Relaxed surfaces of LaPd2Zn (Pnma)

Miller indices refer to the conventional cell with roughly a = 7.7 Å, b = 7.0 Å, c = 5.8 Å. A slab's termination, or an adsorbate's site, needn't be the most stable one. Unless it was free, the lattice is the bulk crystal's, which may come from another functional.

A (101) slab (12 La, 24 Pd and 12 Zn atoms), relaxed in r2SCAN with the first 16 atoms held:
48
Lattice="7.1191 0 0 0 9.5103 0 0 0 28.4126" pbc="T T F"
La 5.339 4.055 12.427
La 1.78 9.177 12.711
Zn 1.78 2.8 12.965
Pd 3.931 6.985 12.989
Pd 6.748 6.985 12.989
Pd 3.931 1.605 13.794
Pd 6.748 1.605 13.794
Zn 5.339 8.966 14.06
Zn 1.78 6.478 14.352
Pd 0.371 4.33 14.619
Pd 3.188 4.33 14.619
Zn 5.339 3.134 15.448
Pd 0.371 8.46 15.424
Pd 3.188 8.46 15.424
La 5.339 6.268 15.701
La 1.78 1.88 15.986
La 5.339 7.723 7.964
La 1.78 3.165 8.221
Zn 1.78 6.428 8.412
Pd 3.987 0.881 8.565
Pd 6.692 0.881 8.565
Zn 5.339 3.026 9.104
Pd 3.887 5.155 9.307
Pd 6.791 5.155 9.307
Zn 1.78 0.443 9.662
Pd 0.333 7.887 9.987
Pd 3.226 7.887 9.987
Pd 0.373 2.604 10.783
Pd 3.186 2.604 10.783
Zn 5.339 6.747 10.878
La 5.339 0.421 11.119
La 1.78 5.456 11.393
La 5.339 0.478 17.02
La 1.78 5.513 17.294
Zn 1.78 8.697 17.535
Pd 3.933 3.33 17.63
Pd 6.746 3.33 17.63
Pd 3.893 7.558 18.425
Pd 6.786 7.558 18.425
Zn 5.339 5.492 18.751
Pd 0.328 0.78 19.106
Pd 3.232 0.78 19.106
Zn 1.78 2.909 19.308
Pd 0.427 5.053 19.847
Pd 3.132 5.053 19.847
Zn 5.339 9.017 20
La 5.339 2.769 20.192
La 1.78 7.722 20.449

A (221) slab (20 La, 40 Pd and 20 Zn atoms), relaxed in r2SCAN with the first 26 atoms held:
80
Lattice="10.3499 0 0 4.8969 12.7567 0 0 0 26.8409" pbc="T T F"
Zn 10.648 12.726 11.322
Pd 11.578 3.508 11.443
Pd 11.292 6.698 11.441
La 5.953 12.574 11.752
Pd 8.333 0.101 11.934
Pd 6.914 7.324 12.545
La 3.841 7.608 12.727
Pd 3.955 0.727 13.037
Pd 3.669 3.917 13.035
La 6.568 2.354 13.225
Zn 9.496 7.456 13.157
Zn 13.374 10.619 13.214
Pd 9.641 2.68 13.313
Pd 5.606 10.077 13.528
Zn 1.873 2.137 13.626
La 8.679 10.403 13.616
Zn 5.751 5.301 13.684
Pd 11.578 8.84 13.806
Pd 11.292 12.03 13.803
La 11.406 5.149 14.114
Pd 8.333 5.433 14.296
Pd 6.914 12.655 14.907
La 9.294 0.183 15.089
Pd 3.955 6.059 15.4
Pd 3.669 9.249 15.397
Zn 4.599 0.031 15.519
Pd 11.729 9.691 8.146
La 8.735 9.763 8.073
La 11.518 4.453 8.484
Pd 8.529 6.058 8.549
Zn 3.878 9.481 8.49
Zn 7.608 12.654 8.644
Pd 9.004 3.279 8.693
Pd 4.138 4.89 8.704
Zn 6.621 4.137 8.757
Pd 10.388 12.07 8.847
Zn 10.655 7.433 8.947
La 13.437 12.579 8.879
Pd 6.103 10.612 9.011
Pd 0.955 1.588 9.177
Pd 13.171 7.396 9.436
La 5.886 7.209 9.463
Pd 6.935 2.019 10.226
La 3.941 2.284 10.255
Pd 8.814 8.172 10.619
Pd 8.524 11.323 10.719
Zn 9.476 2.098 10.87
Zn 3 5.278 10.916
La 11.468 9.773 10.904
Pd 4.159 10.245 10.945
Pd 5.637 4.748 11.171
La 8.672 5.068 11.217
Zn 6.738 9.542 11.274
Zn 8.508 3.215 15.567
La 6.575 7.689 15.624
Pd 9.609 8.009 15.67
Pd 11.088 2.511 15.896
La 3.779 2.984 15.937
Zn 12.247 7.479 15.924
Zn 5.771 10.659 15.971
Pd 6.723 1.434 16.122
Pd 6.432 4.585 16.222
La 11.306 10.473 16.586
Pd 8.312 10.738 16.614
Pd 2.076 5.361 17.405
La 9.361 5.547 17.378
Pd 14.292 11.168 17.664
Pd 9.144 2.144 17.83
Zn 4.591 5.324 17.894
La 1.809 0.178 17.962
Pd 4.858 0.686 17.994
Pd 11.109 7.867 18.137
Zn 8.626 8.619 18.083
Pd 6.243 9.478 18.148
Zn 7.639 0.103 18.197
Pd 6.717 6.699 18.291
Zn 11.368 3.275 18.351
La 3.729 8.304 18.357
Pd 3.517 3.066 18.695
La 6.512 2.994 18.767

A (110) slab (8 La, 16 Pd and 8 Zn atoms), relaxed in r2SCAN with the first 16 atoms held:
32
Lattice="5.8316 0 0 0 10.3499 0 0 0 24.6855" pbc="T T F"
Zn 3.794 7.326 10.437
Pd 5.322 9.408 10.404
La 3.759 1.671 10.891
Pd 3.425 4.744 10.943
Pd 0.51 3.436 11.159
La 0.843 6.509 11.211
Zn 0.878 0.854 11.665
Pd 2.406 9.122 11.698
Zn 4.953 4.599 13.02
Pd 3.425 6.681 12.987
Pd 5.322 2.017 13.527
La 4.989 9.294 13.475
Pd 2.406 0.709 13.743
La 2.073 3.782 13.794
Zn 2.038 8.477 14.249
Pd 0.51 6.395 14.282
Zn 5.012 10.11 7.916
Pd 3.408 1.693 8.109
La 4.967 4.54 8.399
Pd 5.461 7.465 8.444
La 2.106 9.225 8.646
Pd 2.147 6.133 8.716
Pd 0.566 1.502 9.107
Zn 2.02 3.591 9.089
Zn 3.812 1.862 15.596
Pd 5.265 3.951 15.578
La 3.726 6.578 16.04
Pd 3.685 9.67 15.969
Pd 0.371 8.337 16.242
La 0.865 0.913 16.287
Pd 2.424 3.76 16.576
Zn 0.82 5.693 16.769

A (112) slab (20 La, 40 Pd and 20 Zn atoms), relaxed in r2SCAN with the first 22 atoms held:
80
Lattice="10.3499 0 0 -0.5562 11.8667 0 0 0 28.0833" pbc="T T F"
Zn 4.043 7.772 11.934
Pd 3.669 0.506 12.263
Pd 0.942 3.689 12.645
Pd 8.852 5.312 12.899
Pd 6.125 8.495 13.281
Zn 5.751 1.229 13.61
Pd 0.153 9.653 13.797
La 1.056 0.85 13.864
Pd 6.914 3.532 13.904
Zn 7.921 10.275 13.87
La 1.115 6.505 14.021
La 3.226 9.862 14.063
Pd 8.333 0.969 14.18
La 3.841 3.651 14.219
Zn 6.769 6.092 14.214
Pd 4.188 6.714 14.286
Zn 9.496 3.272 14.474
Pd 8.566 7.872 14.802
Pd 5.839 11.055 15.184
Pd 3.955 0.812 15.438
Pd 1.228 3.994 15.82
Zn 0.298 8.595 16.149
Pd 8.876 2.695 8.479
Pd 6.058 5.719 8.588
Zn 5.402 10.184 8.573
Zn 7.957 7.462 8.687
La 0.401 9.715 8.912
Zn 6.451 3.247 8.951
La 1.002 3.727 8.965
Pd 0.171 6.968 8.968
La 3.363 6.983 8.964
Zn 9.58 0.435 9.238
Pd 6.984 0.676 9.16
La 3.973 0.84 9.225
Pd 3.965 3.995 9.268
Pd 7.884 10.019 9.28
Pd 8.541 5.127 9.801
Pd 5.875 8.15 10.095
Pd 3.37 9.785 10.115
Pd 1.274 1.101 10.623
Zn 0.304 5.714 11.153
Pd 5.602 2.27 11.267
Zn 2.979 2.9 11.337
Pd 1.474 8.064 11.327
La 5.91 5.291 11.388
La 8.667 2.463 11.473
Pd 2.851 5.495 11.591
Zn 1.382 10.598 11.649
La 5.966 10.958 11.553
La 8.706 8.119 11.68
Pd 9.142 11.184 11.694
Pd 5.548 5.183 16.389
Zn 2.958 5.769 16.434
La 5.984 8.248 16.403
La 8.725 5.41 16.531
Pd 1.49 10.872 16.492
La 6.58 2.038 16.61
Zn 1.917 1.6 16.746
La 8.78 11.076 16.695
Pd 9.645 2.231 16.816
Pd 2.866 8.303 16.756
Zn 4.036 10.653 16.93
Pd 3.623 3.399 17.46
Pd 0.971 6.582 17.969
Pd 8.816 8.217 17.988
Pd 6.15 11.241 18.282
Pd 0.931 0.505 18.815
Zn 5.667 4.066 18.846
Pd 6.806 6.349 18.803
La 0.924 3.66 18.858
Pd 8.262 3.824 18.923
La 3.895 0.774 19.118
Zn 8.796 1.253 19.132
La 0.977 9.384 19.119
Pd 4.169 9.399 19.116
La 3.94 6.652 19.171
Zn 6.733 8.905 19.396
Zn 9.289 6.183 19.51
Pd 8.633 10.648 19.495
Pd 6.371 1.806 19.605

A (211) slab (16 La, 32 Pd and 16 Zn atoms), relaxed in r2SCAN with the first 28 atoms held:
64
Lattice="9.2027 0 0 -1.8119 11.7407 0 0 0 27.1483" pbc="T T F"
Pd 6.413 2.803 11.512
La -0.063 4.354 11.648
Pd 4.306 6.843 11.607
Zn 6.535 0.227 11.661
Pd 3.991 0.728 11.811
La -0.969 10.521 12.005
La 2.853 9.493 12.257
Pd -0.296 7.545 12.451
La 3.759 3.92 12.614
Zn 6.363 8.047 12.601
Pd 8.593 1.431 12.654
Pd 6.485 5.471 12.75
Zn 1.933 1.487 13.175
Pd 1.883 6.174 13.593
Pd 5.507 10.374 13.555
Zn 7.269 3.32 13.974
Pd 0.906 11.077 14.399
La 5.444 0.887 14.535
Pd 0.61 3.376 14.494
Zn 1.027 8.501 14.547
Pd 7.687 9.002 14.697
La 4.538 7.055 14.892
La -0.843 6.026 15.143
Pd 5.211 4.079 15.338
La 0.063 0.453 15.5
Zn 2.668 4.58 15.487
Pd 3.085 9.705 15.541
Pd 2.789 2.004 15.636
Pd 1.645 1.165 8.11
Zn 5.564 10.195 8.251
Zn 1.141 3.62 8.632
La 3.309 8.001 8.848
Pd -1.255 10.392 8.992
La 4.346 2.273 9.077
Pd 0.601 6.045 9.092
Pd 7.737 4.132 9.158
La 8.324 1.241 9.447
Pd 3.591 11.199 9.508
Zn 1.068 11.286 9.619
La 7.391 7.423 9.662
Pd 3.053 4.861 9.881
Pd 0.848 8.798 9.968
Zn 5.581 4.949 10.272
Pd 1.8 2.106 10.716
Pd 5.435 9.487 10.695
Zn 1.8 6.768 11.184
Zn 5.591 9.779 15.964
Pd 7.403 2.701 16.432
Pd 1.955 7.061 16.453
Zn 1.81 11.599 16.877
Pd 6.543 7.75 17.18
Pd 4.337 11.687 17.268
Zn 6.322 5.262 17.529
La 0 9.125 17.486
Pd 3.8 5.349 17.641
La 0.878 3.566 17.701
Pd 1.465 0.675 17.99
La 4.857 2.534 18.071
Pd 6.79 10.503 18.056
Pd -0.557 6.156 18.157
La 4.081 8.547 18.3
Zn 8.061 1.187 18.517
Zn 1.827 6.353 18.897
Pd 7.558 3.642 19.038

A (131) slab (20 La, 40 Pd and 20 Zn atoms), relaxed in r2SCAN:
80
Lattice="9.5103 0 0 -1.2173 15.5457 0 0 0 25.6127" pbc="T T F"
Zn -0.223 4.285 7.989
La 7.554 12.764 8.036
Pd 7.96 1.811 8.29
Pd 3.228 9.929 8.543
Pd 1.523 2.529 8.633
Zn 3.322 7.253 8.637
La 2.092 14.29 8.619
Zn 5.406 15.078 8.569
Pd 7.812 10.201 8.718
Pd 0.917 11.631 8.656
Pd 6.908 4.405 8.832
La 6.405 7.317 9.017
Pd 4.797 12.594 8.97
Zn 0.365 0.312 9.093
Pd 1.704 5.39 9.27
La 0.671 8.537 9.38
La 5.37 2.193 9.778
Zn 5.434 10.22 9.843
Pd 4.401 5.467 10.063
Pd 8.684 6.063 10.33
Pd -0.299 13.77 10.368
Pd 2.56 0.769 10.613
Pd 7.803 0.252 10.701
La 9.128 3.034 10.71
Zn 2.707 3.393 10.692
Zn -0.46 11.238 10.837
Pd 3.914 14.76 10.813
Pd 3.566 8.433 10.91
La 2.729 11.397 10.995
Pd 7.407 9.192 11.21
Zn 6.553 4.729 11.352
La 6.327 12.779 11.589
Zn 1.76 14.155 12.111
La 1.943 6.098 12.183
Pd 0.791 9.46 12.264
Pd 6.83 2.408 12.535
Zn 8.667 7.424 12.542
Pd 4.348 4.15 12.561
Pd 5.014 10.233 12.61
La 0.372 0.088 12.848
La 5.562 7.267 12.765
Pd -0.297 12.669 13.003
Pd 1.586 3.205 13.051
Pd 8.615 4.947 13.078
Zn 5.56 15.478 13.071
Pd 3.926 13.441 13.348
La 3.992 1.258 13.43
Zn 2.958 8.746 13.502
La 7.9 10.122 14.024
Zn 8.892 2.626 14.261
Pd 6.82 13.709 14.403
La 1.988 11.504 14.617
Pd 1.151 14.468 14.703
Pd 0.803 8.141 14.799
Zn 5.177 11.663 14.776
Zn 3.228 3.962 14.921
La 6.316 4.322 14.903
Pd 7.642 7.103 14.911
Pd 3.375 6.587 14.999
Pd 5.016 9.131 15.245
Pd 6.761 1.292 15.283
Pd 1.533 1.888 15.549
La 0.564 5.162 15.834
Zn -0.717 12.681 15.77
La 4.046 14.364 16.233
Pd 4.231 1.966 16.342
Zn 5.57 7.044 16.52
La 9.039 0.038 16.596
Pd -0.08 10.308 16.643
Pd 8.536 2.951 16.78
Pd 6.415 12.7 16.895
Zn 2.613 0.103 16.975
Pd 4.412 4.827 16.98
Zn 8.822 7.823 17.044
La 2.625 8.611 16.994
Pd 3.8 11.27 16.957
Pd 1.49 12.972 17.07
Pd 7.484 5.544 17.323
Zn 6.157 3.07 17.623
La 6.674 10.137 17.577

A (011) slab (12 La, 24 Pd and 12 Zn atoms), relaxed in r2SCAN with the first 16 atoms held:
48
Lattice="7.5125 0 0 0 9.2027 0 0 0 27.9961" pbc="T T F"
Pd 6.183 1.812 12.331
Pd 5.085 6.413 12.331
La 3.524 3.759 12.485
La 0.232 8.36 12.485
La 7.28 4.538 13.436
La 3.988 9.139 13.436
Pd 1.329 1.883 13.59
Pd 2.427 6.485 13.59
Zn 6.619 1.027 14.768
Zn 4.649 5.629 14.768
Pd 5.085 3.085 15.058
Pd 6.183 7.687 15.058
Pd 2.427 4.306 15.375
Pd 1.329 8.907 15.375
Zn 2.863 1.762 15.665
Zn 0.893 6.363 15.665
Pd 5.245 2.691 8.013
La 0.222 4.509 8.038
Pd 6.024 7.292 8.013
La 3.534 9.111 8.038
La 7.282 0.665 8.922
La 3.987 5.267 8.922
Pd 2.374 2.707 8.965
Pd 1.383 7.308 8.965
Zn 4.624 1.88 10.299
Zn 6.645 6.481 10.299
Pd 6.157 3.986 10.579
Pd 5.112 8.587 10.579
Pd 2.376 0.531 10.751
Pd 1.381 5.132 10.751
Zn 0.897 2.614 11.106
Zn 2.859 7.216 11.106
Pd 5.109 0.876 16.874
La 0.217 2.864 16.94
Pd 6.159 5.477 16.874
La 3.539 7.466 16.94
Pd 2.391 0.941 18.005
Pd 1.366 5.542 18.005
La 3.99 3.564 18.081
La 7.278 8.165 18.081
Pd 6.439 1.9 19.304
Pd 4.83 6.502 19.304
Zn 4.529 0.171 19.372
Zn 6.739 4.773 19.372
Pd 1.283 3.365 19.722
Pd 2.473 7.966 19.722
Zn 1.177 0.918 20.217
Zn 2.579 5.52 20.217

A (001) slab (8 La, 16 Pd and 8 Zn atoms), relaxed in r2SCAN with the first 12 atoms held:
32
Lattice="7.1191 0 0 0 7.5125 0 0 0 26.2841" pbc="T T F"
La 1.78 0.232 11.069
Zn 5.339 4.649 11.105
Zn 5.339 0.893 12.264
La 1.78 3.988 12.299
Pd 3.931 6.183 12.633
Pd 6.748 6.183 12.633
Pd 0.371 1.329 13.652
Pd 3.188 1.329 13.652
La 5.339 3.524 13.985
Zn 1.78 6.619 14.02
Zn 1.78 2.863 15.18
La 5.339 7.28 15.215
Zn 1.78 6.473 8.122
La 5.339 3.272 8.302
Pd 0.399 1.108 8.355
Pd 3.161 1.108 8.355
Zn 1.78 3.047 9.237
La 5.339 7.228 9.411
Pd 0.352 5.112 9.734
Pd 3.208 5.112 9.734
Pd 3.92 2.453 10.79
Pd 6.759 2.453 10.79
Pd 0.36 5.059 15.494
Pd 3.199 5.059 15.494
Pd 3.911 2.401 16.55
Pd 6.768 2.401 16.55
La 1.78 0.285 16.873
Zn 5.339 4.466 17.047
Pd 3.958 6.404 17.929
Pd 6.72 6.404 17.929
La 1.78 4.24 17.982
Zn 5.339 1.039 18.163

A (100) slab (8 La, 16 Pd and 8 Zn atoms), relaxed in r2SCAN with the first 14 atoms held:
32
Lattice="5.8316 0 0 0 7.1191 0 0 0 30.2008" pbc="T T F"
Zn 2.038 5.339 12.237
Pd 3.425 0.371 12.673
Pd 3.425 3.188 12.673
Pd 0.51 3.931 13.771
Pd 0.51 6.748 13.771
Zn 4.953 1.78 14.207
La 3.759 5.339 14.868
La 2.073 1.78 15.333
Zn 0.878 5.339 15.994
Pd 5.322 0.371 16.43
Pd 5.322 3.188 16.43
Pd 2.406 3.931 17.528
Pd 2.406 6.748 17.528
Zn 3.794 1.78 17.963
La 2.084 1.78 8.039
Zn 0.923 5.339 8.481
Pd 5.49 0.39 9.002
Pd 5.49 3.17 9.002
Pd 2.381 3.893 10.019
Pd 2.381 6.786 10.019
Zn 3.847 1.78 10.468
La 4.969 5.339 11.001
La 0.886 1.78 11.61
La 4.945 5.339 18.591
La 0.862 1.78 19.199
Zn 1.985 5.339 19.733
Pd 3.45 0.333 20.181
Pd 3.45 3.226 20.181
Pd 0.342 3.949 21.199
Pd 0.342 6.73 21.199
Zn 4.909 1.78 21.719
La 3.748 5.339 22.162

A (112) slab (20 La, 40 Pd and 20 Zn atoms), relaxed in r2SCAN with the first 24 atoms held:
80
Lattice="10.3499 0 0 -0.5562 11.8667 0 0 0 28.591" pbc="T T F"
Pd 9.641 2.213 12
Zn 4.043 10.638 12.188
Pd 3.669 3.372 12.517
Pd 0.942 6.554 12.899
Pd 8.852 8.178 13.153
Pd 6.125 11.36 13.535
Zn 5.751 4.094 13.864
Pd 0.709 0.652 14.051
Zn 8.477 1.274 14.124
La 1.056 3.716 14.118
Pd 6.914 6.397 14.158
La 3.782 0.861 14.316
La 1.115 9.371 14.275
Pd 8.333 3.835 14.433
La 3.841 6.516 14.473
Zn 6.769 8.958 14.467
Pd 4.188 9.58 14.54
Zn 9.496 6.138 14.727
Pd 8.566 10.738 15.056
Pd 6.395 2.054 15.438
Pd 3.955 3.678 15.692
Pd 1.228 6.86 16.074
Zn 0.298 11.461 16.403
Pd 5.606 8.019 16.591
Pd 1.257 3.668 8.15
Zn 5.958 1.177 8.835
Pd 6.098 8.553 8.851
Zn 7.959 10.311 8.932
La 0.988 0.824 9.05
Zn 6.633 6.099 9.25
La 0.982 6.464 9.236
La 3.345 9.819 9.233
Pd 0.137 9.862 9.25
La 3.861 3.701 9.38
Pd 8.436 1.001 9.536
Pd 7.01 3.546 9.489
Pd 4.017 6.841 9.511
Zn 9.532 3.316 9.557
Pd 8.585 7.86 9.997
Pd 5.866 11.003 10.343
Pd 3.932 0.798 10.398
Pd 1.166 4.085 11.059
Zn 0.308 8.543 11.379
Pd 5.598 5.12 11.487
Zn 3.015 5.789 11.584
La 5.914 8.148 11.63
Pd 1.476 10.927 11.558
La 6.512 1.957 11.804
La 8.633 5.343 11.788
Zn 1.902 1.604 11.881
Pd 2.851 8.369 11.853
La 8.755 10.999 11.914
Pd 2.046 1.863 16.738
Zn 2.995 8.628 16.71
La 5.936 11.1 16.677
La 6.613 4.889 16.803
La 8.735 8.275 16.787
La 9.332 2.084 16.961
Zn 1.882 4.443 17.007
Pd 2.865 11.172 17.033
Pd 9.649 5.112 17.104
Zn 4.588 1.689 17.212
Pd 3.731 6.147 17.532
Pd 0.965 9.434 18.193
Pd 8.824 11.096 18.248
Pd 6.662 2.372 18.594
Zn 5.715 6.916 19.034
Pd 0.88 3.391 19.08
Pd 8.236 6.686 19.102
Pd 6.811 9.231 19.055
La 1.036 6.531 19.211
Pd 4.76 0.37 19.341
Zn 8.613 4.133 19.341
La 1.552 0.413 19.358
La 3.914 3.768 19.355
La 3.909 9.408 19.541
Pd 9.149 1.679 19.74
Zn 6.731 11.788 19.659
Zn 9.289 9.055 19.756
Pd 3.64 6.564 20.441

A (111) slab (12 La, 24 Pd and 12 Zn atoms), relaxed in r2SCAN with the first 16 atoms held:
48
Lattice="9.2027 0 0 3.6954 8.763 0 0 0 26.7012" pbc="T T F"
Pd 3.085 4.321 11.688
La 4.538 1.605 11.947
Zn 5.629 4.546 12.16
Zn 10.965 6.539 12.311
La 8.36 0.717 12.524
Pd 4.306 6.764 12.784
Pd 8.907 7.705 13.349
Zn 6.363 8.228 13.325
Pd 1.812 1.977 13.46
La 9.139 4.427 13.642
Pd 6.413 2.918 14.025
Pd 6.485 5.845 14.314
La 3.759 4.336 14.697
Pd 11.086 6.786 14.879
Zn 6.535 0.535 15.014
Pd 3.991 1.058 14.99
La 8.28 3.891 8.318
Pd 6.588 6.631 8.339
Zn 9.227 7.037 8.342
Zn 1.719 0.281 8.378
La 3.241 3.039 8.821
Pd 4.137 0.313 9.069
Zn 6.294 1.71 9.349
Pd 8.837 1.248 9.48
Pd 5.529 4.335 9.568
La 3.663 6.856 9.759
Pd 10.264 5.283 9.944
Pd 10.197 8.201 10.455
Pd 1.833 0.342 11.027
Zn 10.21 2.892 11.04
La 7.499 6.638 10.953
Pd 7.63 3.327 11.141
Pd 8.566 2.019 15.653
La 4.556 7.97 15.794
Zn 1.899 2.155 15.947
Zn 7.233 4.213 16.09
Pd 9.889 4.474 16.511
La 8.486 7.122 16.511
Pd 5.15 5.275 17.243
Pd 11.106 8.659 17.291
Zn 2.55 6.047 17.439
La 5.457 2.143 17.599
Pd 3.035 3.494 17.718
Pd 2.757 0.506 17.792
Pd 7.722 4.643 18.429
La 9.396 2.056 18.512
Pd 4.119 7.803 18.573
Zn 6.405 6.837 18.863

A (321) slab (24 La, 48 Pd and 24 Zn atoms), relaxed in r2SCAN with the first 38 atoms held:
96
Lattice="11.8797 0 0 -1.459 13.5862 0 0 0 28.0943" pbc="T T F"
Pd 5.822 2.248 11.804
Pd 1.507 0.794 12.023
Pd 10.532 9.862 12.141
Pd 6.043 13.122 12.088
Pd 4.647 8.604 12.207
Pd 0.333 7.15 12.426
Pd 10.816 2.632 12.545
Zn 9.648 7.448 12.513
La 7.488 9.75 12.622
La 1.842 9.781 12.981
Zn 3.576 2.071 13.095
Zn -0.284 12.026 13.067
La 1.45 4.315 13.181
La 7.683 4.347 13.539
Zn 5.523 6.648 13.649
Pd 4.355 11.465 13.617
Pd 2.959 6.946 13.736
Pd 4.64 4.235 14.02
Pd 10.524 5.493 13.955
Pd 9.128 0.974 14.074
Pd 1.784 13.302 14.139
Pd 9.35 11.849 14.358
Zn 6.786 12.147 14.445
Pd 7.954 7.331 14.477
La 6.084 0.862 14.555
La 0.438 0.894 14.913
Zn 10.192 3.138 14.999
Zn 0.713 6.769 15.027
La 10.467 9.014 15.114
Pd 2.952 2.577 15.55
La 4.821 9.045 15.472
Zn 2.661 11.347 15.581
Pd 0.096 11.645 15.669
Pd 7.662 10.191 15.887
Pd 6.266 5.673 16.006
Pd 1.777 8.933 15.953
Pd 0.381 4.415 16.072
Pd 7.946 2.961 16.291
Pd -0.576 11.377 8.098
Pd 4.299 0.319 8.411
Zn 1.934 11.43 8.545
Pd 9.063 12.975 8.715
La 1.419 0.473 8.788
La 7.663 0.527 9.032
Pd 4.443 11.76 8.952
Zn 5.226 2.512 9.213
La 5.937 8.818 9.327
Zn 7.663 6.037 9.374
Zn 9.446 10.577 9.644
La 0.102 8.692 9.664
Pd 10.148 1.944 9.814
Pd 7.076 11.344 9.925
Pd 7.447 3.654 10.068
Pd 9.022 8.121 10.113
Pd 2.904 9.717 10.187
Pd 1.517 5.165 10.469
Pd 3.096 2.606 10.557
Zn 0.581 2.763 10.606
La 10.288 4.993 10.725
Pd 0.334 11.593 10.671
La 4.747 5.051 11.051
Zn 2.601 7.365 11.119
La 2.861 13.215 11.214
Zn 4.954 10.941 11.273
La 9.15 13.196 11.577
Zn 8.403 1.931 11.73
Pd 7.079 6.949 11.666
Zn 5.365 3.278 16.364
Pd 5.23 11.847 16.428
La 3.159 5.599 16.518
Zn 7.355 7.855 16.822
La 9.448 5.58 16.88
La 9.021 0.158 17.043
Zn 9.708 11.43 16.975
La 3.48 0.215 17.37
Pd 0.095 7.202 17.423
Zn 1.307 2.445 17.488
Pd 10.672 2.603 17.538
Pd 0.371 0.044 17.626
Pd 9.405 9.078 17.907
Pd 6.32 1.555 18.026
Pd 3.287 10.674 17.981
Pd 5.233 7.452 18.169
Pd 3.62 3.265 18.281
La 0.327 10.103 18.43
Zn 2.863 8.218 18.45
Zn 4.645 12.758 18.721
La 6.371 9.977 18.767
Zn 8.542 2.697 18.882
La 6.105 4.682 19.062
Pd 7.866 7.035 19.142
La 0.469 4.736 19.306
Pd 3.246 5.82 19.38
Zn 10.375 7.365 19.55
Pd 9.469 4.89 19.683
Pd 1.005 7.419 19.996
